Relaxed structures from a DFT study of the asymmetric 42° grain boundary (5 -1 2)/(2 -1 -1) in MnP-type RhSi

They can include metastable forms and reference structures, such as a clean host or a free molecule. Learned potentials proposed many of the starting structures, and made any amorphous part.

A form of the boundary (128 Rh and 128 Si atoms), relaxed in r2SCAN:
256
Lattice="8.9398 0 -0.0031 -1.9731 12.3873 -0.0101 -0.9841 4.4889 31.8871" pbc="T T T"
Si 7.533 2.168 0.035
Si 1.964 3.489 0.203
Rh 1.99 5.903 0.164
Rh 1.031 12.084 0.153
Rh 7.101 4.518 0.832
Si 7.161 6.918 0.776
Si 1.612 8.246 0.94
Rh 6.192 10.704 0.87
Si 0.82 0.195 1.029
Rh 4.136 3.93 1.136
Si 4.191 1.524 1.203
Rh 3.252 10.088 1.159
Rh 0.336 2.531 1.788
Si 0.356 4.944 1.756
Rh -0.561 8.706 1.838
Si 3.753 6.285 1.897
Si 1.073 10.6 2.035
Rh 6.362 1.91 2.137
Rh 5.432 8.087 2.118
Si 4.453 11.91 2.21
Si 2.517 2.957 2.729
Rh 2.578 0.569 2.816
Rh 1.564 6.76 2.827
Si 5.868 4.232 2.916
Si 3.238 8.578 3.017
Rh 7.538 6.103 3.133
Si 6.645 9.903 3.188
Rh 6.638 12.311 3.155
Si 4.754 0.909 3.744
Rh 3.665 4.825 3.792
Si 8.138 2.255 3.897
Rh 2.875 10.929 3.857
Si 5.363 6.594 4.019
Rh 0.778 4.15 4.055
Rh -0.085 10.292 4.12
Si -0.166 7.895 4.186
Rh 5.954 2.705 4.816
Rh 5.007 8.908 4.775
Si 5.041 11.34 4.783
Si -0.562 12.688 4.871
Si 7.487 4.577 4.97
Rh 2.99 2.224 5.107
Rh 2.041 8.322 5.111
Si 1.971 5.88 5.303
Si 7.189 9.373 5.717
Rh 7.116 6.959 5.792
Rh 6.233 13.164 5.844
Si 1.716 10.661 5.901
Si 0.817 2.698 5.952
Si 4.252 4.044 5.957
Rh 4.182 6.447 6.164
Rh 3.338 12.535 6.279
Rh 0.155 5.008 6.662
Rh -0.445 11.196 6.738
Si 0.438 7.426 6.758
Si 3.746 8.811 6.804
Si 1.122 13.002 6.824
Rh 5.53 10.604 7.029
Si 6.535 1.991 7.159
Rh 6.266 4.326 7.199
Rh 1.601 9.206 7.755
Rh 4.136 2.506 7.855
Rh -1.336 8.57 8.006
Rh -0.251 2.53 8.087
Si 5.443 7.545 8.083
Si 6.699 12.301 8.097
Si 7.567 6.052 8.164
Si 4.235 5.19 8.261
Rh 2.072 6.35 8.275
Si 3.59 11.413 8.416
Si 1.992 2.364 8.811
Si -0.119 11.262 9.006
Si 0.726 4.609 9.112
Rh 4.158 9.281 9.098
Si 2.126 8.047 9.919
Si 7.415 1.807 9.974
Rh 7.425 4.255 10.043
Rh -0.133 6.861 10.027
Rh 6.609 10.493 10.002
Rh 3.304 13.13 9.964
Si 5.213 3.133 10.052
Rh 2.983 4.137 10.069
Rh 4.301 6.73 10.079
Rh 1.811 10.531 10.139
Rh -1.18 13.128 10.061
Si -0.307 9.192 10.217
Si 6.534 6.452 10.757
Si 1.081 12.711 10.801
Si 5.282 8.751 11.243
Si 1.748 2.541 11.422
Rh 4.336 10.967 11.846
Rh 0.843 4.772 11.857
Rh 5.296 4.753 11.908
Si 3.036 5.815 11.908
Si 6.491 12.025 11.88
Rh -0.21 10.972 11.973
Rh 3.988 2.108 12.109
Rh 7.481 8.22 12.126
Rh 3.029 8.254 12.134
Si 4.23 13.362 12.13
Rh 8.427 2.072 12.151
Si 0.831 7.182 12.193
Si 7.539 4.317 12.605
Si 2.077 10.513 12.62
Si 6.264 6.545 13.356
Si 0.794 12.769 13.351
Rh 1.85 2.643 13.891
Rh 6.306 2.665 13.882
Si 4.076 3.722 13.876
Rh 5.35 8.832 13.852
Rh 0.859 8.853 13.899
Si -1.393 9.918 13.87
Rh 3.041 12.319 14.044
Si 1.785 5.024 14.099
Rh -0.424 6.108 14.057
Rh 4.02 6.105 14.084
Si 5.247 11.213 14.068
Rh -1.472 12.315 14.08
Si -0.399 2.188 14.634
Si 3.102 8.38 14.621
Si 7.31 4.421 15.299
Si 1.851 10.625 15.29
Rh 6.381 6.673 15.839
Si -0.341 7.774 15.836
Rh 0.914 12.871 15.836
Rh 5.364 12.874 15.849
Si 3.137 13.966 15.814
Rh 1.891 6.697 15.855
Rh 0.607 3.974 16.041
Rh 4.08 10.151 16.036
Si 2.834 2.883 16.077
Rh 5.057 3.977 16.055
Si 6.312 9.075 16.055
Rh -0.409 10.176 16.052
Si 4.12 6.224 16.601
Si -1.338 12.427 16.591
Si 2.869 8.468 17.269
Si 6.37 14.661 17.256
Rh 2.93 4.53 17.847
Rh 7.443 4.533 17.81
Si 0.725 5.635 17.823
Rh 1.951 10.744 17.807
Rh 6.395 10.74 17.834
Si 4.186 11.825 17.792
Si 7.364 6.93 18.02
Rh 0.622 8.017 18.039
Rh 5.112 7.995 17.991
Si 1.896 13.127 18.014
Rh -0.335 14.184 18.009
Rh 4.122 14.206 18
Si 5.177 4.079 18.539
Si -0.293 10.304 18.535
Si 3.894 6.336 19.271
Si -1.568 12.532 19.286
Si 5.141 9.666 19.698
Rh -2.456 14.777 19.74
Si 1.741 3.486 19.761
Rh -1.509 8.629 19.765
Rh 2.943 8.594 19.756
Rh 1.983 14.74 19.781
Rh 6.182 5.877 19.918
Si -0.519 4.823 20.011
Rh 1.636 5.881 20.045
Si 2.936 11.034 19.983
Rh 0.675 12.095 19.982
Rh 5.128 12.077 20.034
Si 4.223 14.307 20.469
Si 0.689 8.097 20.648
Si 4.89 4.138 21.09
Si -0.562 10.396 21.134
Si 6.278 7.657 21.674
Rh 7.151 3.721 21.829
Rh 4.161 6.317 21.751
Rh 1.67 10.118 21.812
Rh -1.454 12.594 21.848
Rh 2.988 12.712 21.821
Si 0.759 13.715 21.839
Rh 2.667 3.718 21.927
Rh -0.637 6.355 21.889
Rh 6.104 9.988 21.864
Si -1.444 15.041 21.917
Si 3.846 8.802 21.972
Rh 1.814 7.567 22.792
Si 5.245 12.239 22.779
Si 6.09 5.587 22.885
Si 3.979 14.485 23.08
Si 2.382 5.436 23.474
Rh 3.9 10.499 23.615
Si 1.736 11.658 23.63
Si -1.596 10.797 23.726
Si -0.727 4.548 23.793
Si 0.529 9.303 23.808
Rh 6.222 14.319 23.804
Rh 7.307 8.278 23.885
Rh 1.836 14.342 24.035
Rh 4.37 7.642 24.135
Rh -0.295 12.523 24.692
Si -0.564 14.857 24.732
Rh 0.441 6.245 24.862
Si 4.85 3.846 25.067
Si 2.225 8.038 25.086
Si 5.533 9.422 25.133
Rh 6.416 5.652 25.153
Rh 5.817 11.84 25.229
Rh 2.633 4.314 25.611
Rh 1.79 10.401 25.726
Si 1.719 12.805 25.934
Si 5.155 14.15 25.939
Rh -0.262 3.684 26.047
Si 4.255 6.188 25.989
Rh -1.145 9.89 26.098
Si -1.217 7.476 26.174
Si 4 10.968 26.588
Rh 3.931 8.527 26.78
Rh 2.982 14.624 26.784
Si -1.516 12.271 26.921
Si 6.533 4.16 27.02
Si 0.931 5.509 27.108
Rh 0.964 7.941 27.116
Rh 0.018 14.144 27.075
Si 6.138 8.954 27.704
Rh 6.056 6.556 27.771
Rh 5.193 12.698 27.835
Si 0.609 10.255 27.871
Rh 3.096 5.92 28.033
Si -2.167 14.593 27.994
Rh 2.307 12.024 28.099
Si 1.217 15.939 28.147
Rh -0.667 4.538 28.736
Si -0.674 6.945 28.703
Rh -1.567 10.746 28.758
Si 2.733 8.27 28.873
Si 0.103 12.616 28.974
Rh 4.407 10.088 29.063
Rh 3.394 16.279 29.075
Si 3.454 13.892 29.162
Si 1.519 4.938 29.681
Rh 0.54 8.761 29.772
Rh -0.39 14.938 29.753
Si 4.898 6.249 29.855
Si 2.219 10.563 29.994
Rh 6.532 8.143 30.052
Si 5.616 11.904 30.134
Rh 5.635 14.318 30.103
Rh 2.719 6.761 30.732
Si 1.78 15.324 30.687
Rh 1.836 12.918 30.755
Si 5.151 16.654 30.861
Rh -0.22 6.144 31.021
Si 4.359 8.603 30.951
Si -1.189 9.93 31.114
Rh -1.13 12.331 31.059
Rh 4.941 4.765 31.738
Rh 3.981 10.946 31.726
Si 4.007 13.359 31.688
Si -1.562 14.68 31.855

A form of the boundary (128 Rh and 128 Si atoms), relaxed in r2SCAN:
256
Lattice="8.9398 0 -0.0044 -1.9731 12.3873 -0.0109 -0.9884 4.4744 31.9293" pbc="T T T"
Si 7.537 2.169 0.038
Si 1.966 3.483 0.211
Rh 1.995 5.893 0.165
Rh 1.035 12.076 0.158
Rh 7.106 4.522 0.825
Si 7.155 6.924 0.774
Si 1.61 8.241 0.938
Rh 6.193 10.707 0.865
Si 0.825 0.195 1.034
Rh 4.141 3.93 1.141
Rh 3.25 10.087 1.141
Si 4.185 1.521 1.21
Rh 0.339 2.529 1.796
Si 0.356 4.94 1.761
Rh -0.564 8.711 1.843
Si 3.753 6.282 1.901
Si 1.065 10.589 2.038
Rh 6.352 1.921 2.134
Rh 5.424 8.097 2.123
Si 4.451 11.916 2.195
Si 2.522 2.942 2.746
Rh 2.593 0.552 2.829
Rh 1.566 6.754 2.827
Si 5.878 4.27 2.893
Si 3.231 8.581 3.01
Rh 7.533 6.122 3.124
Si 6.645 9.909 3.197
Rh 6.638 12.311 3.153
Si 4.771 0.916 3.765
Rh 3.675 4.813 3.798
Rh 2.857 10.917 3.82
Si 8.12 2.266 3.904
Si 5.358 6.61 4.027
Rh 0.786 4.149 4.06
Rh -0.093 10.294 4.138
Si -0.178 7.902 4.194
Rh 5.915 2.794 4.775
Rh 5 8.933 4.783
Si 5.022 11.359 4.755
Si -0.551 12.676 4.89
Si 7.497 4.597 4.965
Rh 3.01 2.188 5.138
Rh 2.031 8.321 5.103
Si 1.969 5.886 5.29
Rh 7.106 6.958 5.799
Si 7.165 9.375 5.758
Rh 6.236 13.163 5.83
Si 0.822 2.686 5.945
Si 1.74 10.666 5.892
Si 4.213 4.048 5.989
Rh 3.335 12.603 6.109
Rh 4.172 6.452 6.163
Rh 0.169 5.007 6.666
Si 0.439 7.428 6.754
Si 3.719 8.844 6.795
Rh -0.435 11.174 6.773
Si 1.158 12.967 6.871
Rh 5.441 10.675 7.021
Si 6.528 2.014 7.098
Rh 6.255 4.343 7.196
Rh 1.572 9.216 7.749
Rh 4.133 2.505 7.878
Rh -1.322 8.533 8.031
Rh -0.255 2.523 8.083
Si 5.447 7.489 8.053
Si 6.756 12.339 8.056
Si 7.586 6.041 8.174
Si 4.216 5.178 8.272
Rh 2.074 6.357 8.285
Si 1.985 2.358 8.825
Si -0.105 11.227 9.046
Si 0.729 4.604 9.114
Rh 4.131 9.192 9.071
Si 4.374 11.432 9.053
Si 2.105 8.036 9.93
Si 7.42 1.84 9.987
Rh 7.424 4.265 10.05
Rh 3.304 13.164 10.017
Si 5.212 3.161 10.057
Rh 2.97 4.13 10.094
Rh 4.304 6.703 10.1
Rh -0.129 6.83 10.059
Rh 6.535 10.49 10.056
Rh -1.189 13.107 10.074
Si -0.283 9.159 10.231
Rh 1.83 10.48 10.203
Si 6.532 6.445 10.783
Si 1.088 12.697 10.79
Si 5.272 8.726 11.274
Si 1.739 2.53 11.436
Rh 4.305 10.993 11.829
Rh 5.295 4.749 11.932
Rh 0.84 4.759 11.891
Si 3.033 5.807 11.93
Si 6.481 12.028 11.915
Rh -0.228 10.984 11.973
Rh 3.969 2.112 12.128
Rh 3.017 8.247 12.145
Rh 7.476 8.224 12.14
Rh 8.422 2.07 12.165
Si 0.826 7.168 12.224
Si 4.227 13.389 12.166
Si 7.535 4.316 12.632
Si 2.059 10.514 12.644
Si 6.263 6.548 13.384
Si 0.784 12.772 13.359
Rh 1.84 2.642 13.91
Rh 6.303 2.667 13.907
Si 4.071 3.719 13.901
Rh 5.335 8.833 13.865
Rh 0.852 8.855 13.912
Si -1.403 9.917 13.884
Si 1.781 5.019 14.127
Rh -0.427 6.108 14.085
Rh 4.016 6.103 14.105
Si 5.234 11.21 14.08
Rh -1.476 12.311 14.099
Rh 3.032 12.32 14.053
Si 3.089 8.372 14.643
Si -0.403 2.184 14.656
Si 7.308 4.418 15.327
Si 1.846 10.621 15.307
Si 3.131 13.957 15.837
Rh 1.891 6.687 15.882
Rh 6.379 6.66 15.871
Si -0.341 7.771 15.865
Rh 0.909 12.864 15.85
Rh 5.357 12.867 15.864
Si 2.832 2.875 16.096
Rh 0.606 3.965 16.069
Rh 5.054 3.967 16.083
Si 6.304 9.06 16.068
Rh 4.072 10.144 16.051
Rh -0.417 10.171 16.062
Si 4.117 6.21 16.626
Si -1.345 12.413 16.606
Si 2.874 8.459 17.29
Si 6.366 14.647 17.277
Rh 7.439 4.521 17.834
Rh 1.946 10.729 17.828
Rh 6.389 10.723 17.848
Si 4.181 11.812 17.806
Rh 2.931 4.512 17.881
Si 0.729 5.621 17.853
Si 7.366 6.914 18.049
Rh 5.11 7.976 18.022
Si 1.892 13.113 18.032
Rh -0.34 14.165 18.026
Rh 4.123 14.189 18.023
Rh 0.628 7.998 18.068
Si -0.3 10.283 18.549
Si 5.179 4.059 18.574
Si 3.904 6.318 19.29
Si -1.573 12.515 19.302
Si 5.137 9.663 19.709
Si 1.736 3.442 19.767
Rh -1.514 8.607 19.793
Rh 2.945 8.584 19.788
Rh 1.994 14.719 19.805
Rh -2.459 14.762 19.768
Si -0.518 4.803 20.018
Rh 6.19 5.847 19.96
Si 2.93 11.024 20.003
Rh 0.668 12.082 20.001
Rh 5.122 12.072 20.042
Rh 1.658 5.838 20.104
Si 4.224 14.302 20.497
Si 0.691 8.105 20.659
Si 4.874 4.134 21.143
Si -0.57 10.386 21.15
Rh 4.133 6.351 21.73
Si 6.246 7.673 21.702
Rh 1.659 10.128 21.833
Rh 2.993 12.701 21.839
Rh 2.659 3.667 21.916
Rh 7.151 3.724 21.859
Rh -0.572 6.342 21.877
Rh 6.092 10.001 21.874
Rh -1.461 12.566 21.884
Si 0.751 13.67 21.876
Si -1.458 14.991 21.946
Si 3.857 8.795 22.003
Si 5.234 12.227 22.819
Si 1.589 5.399 22.88
Si 6.067 5.604 22.887
Rh 1.831 7.64 22.862
Si 3.977 14.473 23.108
Rh 3.889 10.475 23.648
Si 1.747 11.653 23.661
Si -1.623 10.79 23.759
Si -0.794 4.493 23.877
Rh 7.285 8.298 23.902
Si 0.516 9.342 23.88
Rh 6.218 14.308 23.85
Rh 1.83 14.326 24.055
Rh 4.39 7.615 24.184
Rh -0.292 12.488 24.737
Si -0.565 14.817 24.835
Rh 0.522 6.156 24.912
Si 4.804 3.864 25.062
Si 2.244 7.987 25.138
Rh 6.398 5.657 25.16
Si 5.524 9.403 25.179
Rh 5.794 11.824 25.267
Rh 2.628 4.228 25.824
Rh 1.791 10.379 25.77
Si 1.749 12.783 25.944
Si 4.223 6.165 26.041
Si 5.141 14.145 25.988
Rh -0.274 3.669 26.103
Rh -1.144 9.873 26.134
Si -1.202 7.456 26.175
Si 3.994 10.946 26.643
Rh 3.931 8.51 26.83
Rh 2.952 14.643 26.795
Si 6.514 4.155 27.043
Si -1.534 12.234 26.969
Si 0.94 5.472 27.178
Rh 0.962 7.898 27.15
Rh 0.047 14.037 27.158
Si 6.14 8.929 27.739
Rh 6.055 6.537 27.795
Si 0.605 10.221 27.906
Rh 5.176 12.682 27.873
Si -2.158 14.565 28.029
Rh 3.106 5.914 28.113
Rh 2.287 12.018 28.135
Si 1.192 15.916 28.168
Si -0.682 6.922 28.736
Rh -0.676 4.52 28.78
Rh -1.571 10.709 28.809
Si 2.732 8.25 28.923
Si 0.085 12.561 29.04
Rh 4.397 10.078 29.106
Rh 3.369 16.279 29.104
Si 3.441 13.889 29.187
Si 1.511 4.915 29.738
Rh 0.538 8.734 29.81
Rh -0.39 14.91 29.799
Si 4.898 6.242 29.895
Si 2.21 10.549 30.032
Rh 6.526 8.12 30.09
Rh 5.623 14.303 30.137
Si 5.606 11.891 30.172
Si 1.777 15.31 30.723
Rh 2.712 6.744 30.792
Rh 1.822 12.901 30.792
Si 5.138 16.637 30.899
Si 4.352 8.59 30.995
Rh -0.23 6.125 31.068
Rh -1.143 12.309 31.108
Si -1.192 9.907 31.159
Si 3.996 13.349 31.722
Rh 4.928 4.755 31.775
Rh 3.968 10.938 31.768
Si -1.574 14.663 31.895

A form of the boundary (128 Rh and 128 Si atoms), relaxed in r2SCAN:
256
Lattice="8.9398 0 0.0047 -1.9731 12.3873 -0.0099 -0.8292 4.2061 31.9228" pbc="T T T"
Si 7.537 2.171 0.019
Si 1.972 3.484 0.194
Rh 2 5.897 0.162
Rh 1.036 12.075 0.167
Rh 7.109 4.522 0.819
Si 7.153 6.922 0.78
Si 1.611 8.243 0.948
Rh 6.188 10.708 0.874
Si 0.823 0.197 1.031
Rh 4.142 3.92 1.13
Si 4.172 1.515 1.205
Rh 3.245 10.094 1.166
Si 0.362 4.954 1.744
Rh 0.337 2.538 1.768
Si 3.757 6.281 1.907
Rh -0.56 8.702 1.851
Rh 6.343 1.924 2.112
Rh 5.426 8.101 2.136
Si 1.061 10.59 2.051
Si 4.444 11.919 2.2
Si 2.514 2.933 2.74
Rh 2.568 0.543 2.842
Rh 1.576 6.76 2.837
Si 5.884 4.254 2.89
Si 3.235 8.588 3.032
Rh 7.541 6.118 3.12
Rh 6.619 12.323 3.14
Si 6.665 9.921 3.21
Si 4.751 0.915 3.732
Si 8.135 2.3 3.845
Rh 3.685 4.792 3.79
Rh 2.847 10.936 3.869
Rh 0.787 4.165 4.022
Si 5.371 6.604 4.021
Rh -0.068 10.255 4.148
Si -0.159 7.886 4.212
Rh 5.937 2.738 4.778
Rh 5.022 8.948 4.797
Si 5.015 11.367 4.752
Si -0.601 12.611 4.927
Si 7.495 4.589 4.951
Rh 2.074 8.309 5.146
Rh 3.026 2.145 5.155
Si 1.988 5.865 5.297
Rh 8.112 0.862 5.749
Rh 7.119 6.946 5.794
Si 7.17 9.37 5.794
Si 0.835 2.687 5.897
Si 1.695 10.635 5.934
Si 4.243 4.012 5.96
Rh 4.198 6.424 6.147
Rh 3.251 12.578 6.252
Rh 0.173 4.99 6.636
Si 0.458 7.398 6.764
Si 3.825 8.775 6.815
Rh -0.436 11.115 6.797
Si 1.041 12.978 6.914
Rh 5.497 10.765 7.034
Si 6.524 2.016 7.133
Rh 6.281 4.341 7.168
Rh 1.689 9.153 7.832
Si -1.941 12.48 7.842
Rh 4.177 2.504 7.876
Rh -0.226 2.534 8.039
Rh -1.281 8.479 8.042
Si 5.503 7.411 8.052
Si 4.233 5.117 8.248
Si 7.632 6.002 8.182
Si 3.061 11.175 8.202
Rh 2.105 6.281 8.264
Si 2.006 2.273 8.806
Si 0.767 4.55 9.113
Rh 4.317 9.244 9.068
Si 5.203 11.55 9.375
Rh 3.383 12.981 9.921
Si 7.498 1.77 9.989
Rh 7.45 4.203 10.006
Rh -0.052 6.809 10.029
Si 2.206 7.92 9.958
Si -0.033 9.278 10.002
Rh -1.213 13.019 9.985
Si 5.254 3.011 10.053
Rh 3.015 4.033 10.056
Rh 4.347 6.672 10.066
Rh 6.694 10.134 10.32
Rh 2.091 10.328 10.305
Si 1.078 12.502 10.716
Si 6.603 6.362 10.754
Si 5.335 8.547 11.347
Si 1.812 2.381 11.399
Rh 0.888 4.641 11.824
Rh 5.344 4.638 11.879
Si 3.089 5.67 11.898
Rh -0.047 10.793 12.014
Rh 4.476 10.825 11.957
Si 6.686 11.869 11.97
Rh 4.048 1.945 12.064
Si 4.313 13.209 12.139
Rh 8.522 1.891 12.177
Si 0.891 7.067 12.189
Rh 3.107 8.097 12.199
Rh 7.587 8.058 12.163
Si 7.59 4.159 12.571
Si 2.21 10.388 12.712
Si 6.334 6.403 13.344
Si 0.919 12.621 13.354
Si 4.15 3.565 13.848
Rh 1.934 2.481 13.883
Rh 6.383 2.508 13.879
Rh 0.962 8.704 13.947
Rh 5.454 8.675 13.913
Si -1.273 9.753 13.895
Rh -0.356 5.966 14.036
Si 1.852 4.869 14.069
Rh 4.084 5.963 14.068
Si 5.389 11.075 14.143
Rh 3.161 12.169 14.103
Rh -1.321 12.141 14.165
Si -0.319 2.023 14.646
Si 3.211 8.249 14.658
Si 7.368 4.275 15.268
Si 1.954 10.488 15.346
Rh 6.457 6.542 15.823
Rh 1.962 6.56 15.837
Si -0.266 7.62 15.823
Rh 1.037 12.725 15.895
Rh 5.486 12.722 15.918
Si 3.243 13.837 15.857
Rh 0.668 3.849 16.008
Rh 5.118 3.846 16.031
Si 2.911 2.734 16.069
Si 6.421 8.951 16.103
Rh -0.303 10.028 16.103
Rh 4.193 10.011 16.089
Si 4.2 6.083 16.58
Si -1.214 12.295 16.658
Si 2.944 8.321 17.268
Si 6.473 14.548 17.28
Rh 2.994 4.401 17.823
Rh 7.475 4.43 17.762
Si 0.766 5.496 17.784
Rh 2.071 10.607 17.858
Rh 6.511 10.604 17.89
Si 4.303 11.702 17.857
Si 7.427 6.818 18.031
Rh 0.701 7.896 18.014
Rh 5.193 7.867 17.98
Rh -0.228 14.063 18.047
Rh 4.22 14.089 18.043
Si 2.005 13.006 18.078
Si 5.235 3.95 18.572
Si -0.18 10.167 18.582
Si 3.945 6.182 19.214
Si -1.436 12.411 19.355
Rh 3.048 8.474 19.727
Si 5.263 9.504 19.737
Rh -2.368 14.679 19.75
Si 1.842 3.361 19.787
Rh -1.433 8.512 19.763
Rh 6.202 5.778 19.912
Rh 2.106 14.626 19.862
Si -0.532 4.702 19.956
Rh 1.678 5.746 19.969
Si 3.065 10.9 20.028
Rh 0.81 11.932 20.047
Rh 5.267 11.93 20.102
Si 4.343 14.189 20.527
Si 0.82 8.024 20.579
Si 5.077 4.069 21.21
Si -0.449 10.208 21.172
Rh 4.063 6.243 21.621
Rh -0.539 6.436 21.606
Rh 7.368 3.551 21.941
Si 6.187 7.293 21.924
Rh 6.206 9.762 21.897
Rh 1.808 9.899 21.86
Rh -1.295 12.367 21.92
Rh 3.14 12.537 21.87
Si 0.901 13.56 21.873
Si -1.343 14.8 21.937
Rh 2.771 3.589 22.005
Si 3.948 8.65 21.968
Si 0.952 5.02 22.552
Si 5.388 12.021 22.813
Rh 1.838 7.326 22.858
Si 4.149 14.297 23.12
Si 3.094 5.395 23.724
Rh 4.049 10.29 23.662
Si -1.478 10.569 23.744
Si 1.922 11.454 23.678
Rh 7.435 8.092 23.884
Si 0.652 9.16 23.874
Rh 6.38 14.036 23.887
Si 8.095 4.09 24.084
Rh 4.466 7.418 24.094
Rh 1.978 14.066 24.05
Rh -0.127 12.23 24.758
Si -0.37 14.554 24.793
Rh 0.658 5.806 24.892
Si 5.113 3.592 25.012
Rh 6.59 5.455 25.129
Si 2.329 7.795 25.111
Si 5.696 9.173 25.162
Rh 5.981 11.58 25.29
Rh 2.904 3.992 25.674
Rh 1.957 10.147 25.779
Si 4.459 5.936 25.992
Si 1.912 12.559 25.966
Si 5.32 13.884 26.03
Si -1.016 7.201 26.132
Rh -0.965 9.625 26.133
Rh -1.957 15.709 26.177
Si 4.167 10.706 26.63
Rh 4.081 8.261 26.781
Rh 3.128 14.425 26.772
Si 6.756 3.96 26.999
Si -1.341 11.981 26.975
Rh 1.133 7.622 27.129
Rh 0.217 13.832 27.148
Si 1.139 5.203 27.174
Si 6.314 8.685 27.714
Rh 6.222 6.316 27.778
Si 0.784 9.966 27.905
Rh 5.368 12.406 27.904
Rh 3.307 5.635 28.057
Rh 2.469 11.778 28.136
Si -1.98 14.271 28.082
Si 1.404 15.655 28.194
Si -0.511 6.649 28.716
Rh -0.465 4.247 28.786
Rh -1.386 10.452 28.806
Si 2.92 7.983 28.894
Si 0.27 12.317 29.037
Rh 4.579 9.81 29.089
Rh 3.587 16.028 29.084
Si 3.641 13.638 29.187
Si 1.71 4.652 29.726
Rh 0.728 8.47 29.79
Rh -0.188 14.647 29.814
Si 5.094 5.98 29.875
Si 2.398 10.289 30.019
Rh 6.714 7.869 30.075
Si 5.793 11.617 30.183
Rh 5.818 14.032 30.159
Si 1.982 15.055 30.721
Rh 2.909 6.477 30.76
Rh 2.012 12.65 30.796
Si 5.332 16.373 30.895
Si 4.543 8.327 30.978
Rh -0.033 5.863 31.053
Si -0.998 9.648 31.146
Rh -0.954 12.048 31.107
Si 4.182 13.087 31.732
Rh 5.119 4.496 31.759
Rh 4.154 10.673 31.765
Si -1.383 14.4 31.908
